Relaxed structures: Im-3m Ta(100) on P213 RhSi(100)

2 cells of Ta(100) on 1 of RhSi(100), with [011] along [010]; the film is strained by +0.4% and +0.4% in the plane and −0.5% along its normal. The learned potential PET-MAD placed the film on the substrate, for up to three pairs of terminations. DFT then relaxed up to 6 Å on each side of the interface, with the rest of the substrate held and the rest of the film rigid, and the same atoms of each slab alone.

The interface (Rh10Si10Ta14), relaxed in r2SCAN+rVV10:
34
Lattice="4.6776 0 0 0 4.6776 0 0 0 34.56" pbc="T T F"
Si 4.167 1.924 6.57
Rh 1.879 2.722 6.589
Si 1.928 0.41 7.236
Rh 4.241 4.27 7.369
Rh 0.424 1.891 8.84
Si 2.773 2.77 8.786
Si 0.431 4.249 9.644
Rh 2.772 0.45 9.678
Si 4.239 1.909 11.126
Rh 1.894 2.797 11.111
Si 1.906 0.429 11.975
Rh 4.22 4.223 12.007
Rh 0.448 1.867 13.417
Si 2.769 2.779 13.453
Si 0.405 4.243 14.338
Rh 2.797 0.46 14.358
Si 4.251 1.885 15.735
Rh 1.842 2.848 15.733
Si 1.87 0.683 16.683
Rh 4.221 4.123 16.764
Ta 4.24 1.558 18.38
Ta 1.886 3.635 18.477
Ta 1.899 1.414 19.991
Ta 4.229 3.829 20.009
Ta 4.237 1.48 21.639
Ta 1.897 3.8 21.646
Ta 1.901 1.487 23.272
Ta 4.24 3.826 23.272
Ta 4.238 1.486 24.942
Ta 1.899 3.825 24.942
Ta 1.895 1.485 26.604
Ta 4.234 3.824 26.604
Ta 4.233 1.485 28.032
Ta 1.894 3.824 28.032

The strained slab of Im-3m Ta(100) alone (Ta14), relaxed in r2SCAN+rVV10:
14
Lattice="4.6776 0 0 0 4.6776 0 0 0 23.04" pbc="T T F"
Ta 4.222 1.404 6.781
Ta 1.884 3.743 6.781
Ta 1.885 1.405 8.209
Ta 4.224 3.743 8.209
Ta 4.226 1.405 9.841
Ta 1.887 3.744 9.841
Ta 1.888 1.405 11.516
Ta 4.226 3.744 11.516
Ta 4.225 1.404 13.185
Ta 1.886 3.743 13.185
Ta 1.882 1.403 14.847
Ta 4.221 3.741 14.847
Ta 4.219 1.403 16.276
Ta 1.88 3.741 16.276
